Relaxed structures: Cu3Sn with Al on 2 of 10 Sn sites

The cell and atoms relaxed within their starting symmetry. The learned potential PET-MAD chose the sites of any additives.

The crystal (Al2Cu30Sn8), relaxed in r2SCAN:
{"group": "Amm2", "cell": {"a": 4.259, "b": 5.391, "c": 47.552}, "sites": [["Al", "2a", 0, 0, 0.3652], ["Al", "2b", 0.5, 0, 0.8347], ["Cu", "2a", 0, 0, 0.5692], ["Cu", "2a", 0, 0, 0.6721], ["Cu", "2a", 0, 0, 0.7742], ["Cu", "2a", 0, 0, 0.8664], ["Cu", "2a", 0, 0, 0.9669], ["Cu", "2b", 0.5, 0, 0.0282], ["Cu", "2b", 0.5, 0, 0.13], ["Cu", "2b", 0.5, 0, 0.2328], ["Cu", "2b", 0.5, 0, 0.334], ["Cu", "2b", 0.5, 0, 0.4267], ["Cu", "4d", 0, 0.2386, 0.0135], ["Cu", "4d", 0, 0.2418, 0.4115], ["Cu", "4d", 0, 0.2454, 0.2179], ["Cu", "4d", 0, 0.2466, 0.8201], ["Cu", "4d", 0, 0.2475, 0.1155], ["Cu", "4e", 0.5, 0.2384, 0.9819], ["Cu", "4e", 0.5, 0.2441, 0.7887], ["Cu", "4e", 0.5, 0.2447, 0.5843], ["Cu", "4e", 0.5, 0.2456, 0.3801], ["Cu", "4e", 0.5, 0.2475, 0.6866], ["Sn", "2a", 0, 0, 0.065], ["Sn", "2a", 0, 0, 0.1667], ["Sn", "2a", 0, 0, 0.2695], ["Sn", "2a", 0, 0, 0.4631], ["Sn", "2b", 0.5, 0, 0.5329], ["Sn", "2b", 0.5, 0, 0.6355], ["Sn", "2b", 0.5, 0, 0.7372], ["Sn", "2b", 0.5, 0, 0.9299]]}
